Relaxed crystal structures

LiCeTiO4 (P4/nmm), relaxed in r2SCAN:
{"group": "P4/nmm", "origin": 2, "cell": {"a": 3.725, "c": 12.198}, "sites": [["Li", "2a", 0.75, 0.25, 0], ["Ce", "2c", 0.25, 0.25, 0.383], ["Ti", "2c", 0.25, 0.25, 0.7936], ["O", "2c", 0.25, 0.25, 0.5732], ["O", "2c", 0.25, 0.25, 0.9396], ["O", "4f", 0.75, 0.25, 0.2482]]}

Ti2Cr2C3 (R-3m), no spin, relaxed in r2SCAN:
{"group": "R-3m", "cell": {"a": 2.956, "c": 27.691}, "sites": [["Ti", "6c", 0, 0, 0.2885], ["Cr", "6c", 0, 0, 0.1285], ["C", "3a", 0, 0, 0], ["C", "6c", 0, 0, 0.4272]]}

Ti5O2 (C2/m), relaxed in r2SCAN:
{"group": "C2/m", "cell": {"a": 5.114, "b": 14.806, "c": 4.777, "beta": 89.82}, "sites": [["Ti", "4i", 0.3361, 0, 0.2634], ["Ti", "8j", 0.3279, 0.1985, 0.2673], ["Ti", "8j", 0.3326, 0.3989, 0.2664], ["O", "4g", 0, 0.201, 0], ["O", "4g", 0, 0.3994, 0]]}

Ti5O2 (C2/m), relaxed in r2SCAN:
{"group": "C2/m", "cell": {"a": 25.602, "b": 2.95, "c": 4.783, "beta": 90.22}, "sites": [["Ti", "4i", 0.0663, 0, 0.2603], ["Ti", "4i", 0.2669, 0, 0.2692], ["Ti", "4i", 0.4662, 0, 0.2662], ["Ti", "4i", 0.6669, 0, 0.2668], ["Ti", "4i", 0.8672, 0, 0.2678], ["O", "4i", 0.2, 0, -0.0004], ["O", "4i", 0.3995, 0, -0.0003]]}
